Relaxed crystal structures

NbNi3 (I4/mmm), relaxed in r2SCAN+rVV10:
{"group": "I4/mmm", "cell": {"a": 3.595, "c": 7.393}, "sites": [["Nb", "2a", 0, 0, 0], ["Ni", "2b", 0, 0, 0.5], ["Ni", "4d", 0, 0.5, 0.25]]}

La3Ni4Si4 (I4/mmm), relaxed in r2SCAN+rVV10:
{"group": "I4/mmm", "cell": {"a": 4.096, "c": 23.681}, "sites": [["La", "2a", 0, 0, 0], ["La", "4e", 0, 0, 0.3038], ["Ni", "8g", 0, 0.5, 0.1019], ["Si", "4e", 0, 0, 0.4461], ["Si", "4e", 0, 0, 0.149]]}

La3Ni4Ge2Si2 (I4/mmm), relaxed in r2SCAN+rVV10:
{"group": "I4/mmm", "cell": {"a": 4.164, "c": 23.318}, "sites": [["La", "2a", 0, 0, 0], ["La", "4e", 0, 0, 0.3041], ["Ni", "8g", 0, 0.5, 0.1009], ["Si", "4e", 0, 0, 0.446], ["Ge", "4e", 0, 0, 0.1533]]}

Ac3Ni4Si4 (I4/mmm), relaxed in r2SCAN+rVV10:
{"group": "I4/mmm", "cell": {"a": 4.076, "c": 27.544}, "sites": [["Ac", "2a", 0, 0, 0], ["Ac", "4e", 0, 0, 0.3135], ["Ni", "8g", 0, 0.5, 0.0952], ["Si", "4e", 0, 0, 0.4432], ["Si", "4e", 0, 0, 0.1344]]}

SrNi2Ge2 (I4/mmm), relaxed in r2SCAN+rVV10:
{"group": "I4/mmm", "cell": {"a": 4.135, "c": 10.26}, "sites": [["Sr", "2a", 0, 0, 0], ["Ni", "4d", 0, 0.5, 0.25], ["Ge", "4e", 0, 0, 0.3588]]}

La5Ni6Si6 (I4/mmm), relaxed in r2SCAN+rVV10:
{"group": "I4/mmm", "cell": {"a": 4.114, "c": 37.477}, "sites": [["La", "2a", 0, 0, 0], ["La", "4e", 0, 0, 0.1914], ["La", "4e", 0, 0, 0.3768], ["Ni", "8g", 0, 0.5, 0.0641], ["Ni", "4d", 0, 0.5, 0.25], ["Si", "4e", 0, 0, 0.0937], ["Si", "4e", 0, 0, 0.2805], ["Si", "4e", 0, 0, 0.4661]]}

La3Ac2Ni6Si6 (I4/mmm), relaxed in r2SCAN+rVV10:
{"group": "I4/mmm", "cell": {"a": 4.129, "c": 38.469}, "sites": [["La", "2a", 0, 0, 0], ["Ac", "4e", 0, 0, 0.1889], ["La", "4e", 0, 0, 0.3808], ["Ni", "8g", 0, 0.5, 0.0623], ["Ni", "4d", 0, 0.5, 0.25], ["Si", "4e", 0, 0, 0.091], ["Si", "4e", 0, 0, 0.2788], ["Si", "4e", 0, 0, 0.4672]]}

La3Ac2Ni6Si6 (I4/mmm), no spin, relaxed in r2SCAN+rVV10:
{"group": "I4/mmm", "cell": {"a": 4.108, "c": 39.301}, "sites": [["La", "2a", 0, 0, 0], ["La", "4e", 0, 0, 0.1942], ["Ac", "4e", 0, 0, 0.3774], ["Ni", "8g", 0, 0.5, 0.0615], ["Ni", "4d", 0, 0.5, 0.25], ["Si", "4e", 0, 0, 0.089], ["Si", "4e", 0, 0, 0.2791], ["Si", "4e", 0, 0, 0.4673]]}

La3Ac2Ni6Si6 (I4/mmm), relaxed in r2SCAN+rVV10:
{"group": "I4/mmm", "cell": {"a": 4.109, "c": 39.296}, "sites": [["La", "2a", 0, 0, 0], ["La", "4e", 0, 0, 0.1942], ["Ac", "4e", 0, 0, 0.3774], ["Ni", "8g", 0, 0.5, 0.0615], ["Ni", "4d", 0, 0.5, 0.25], ["Si", "4e", 0, 0, 0.089], ["Si", "4e", 0, 0, 0.2791], ["Si", "4e", 0, 0, 0.4673]]}
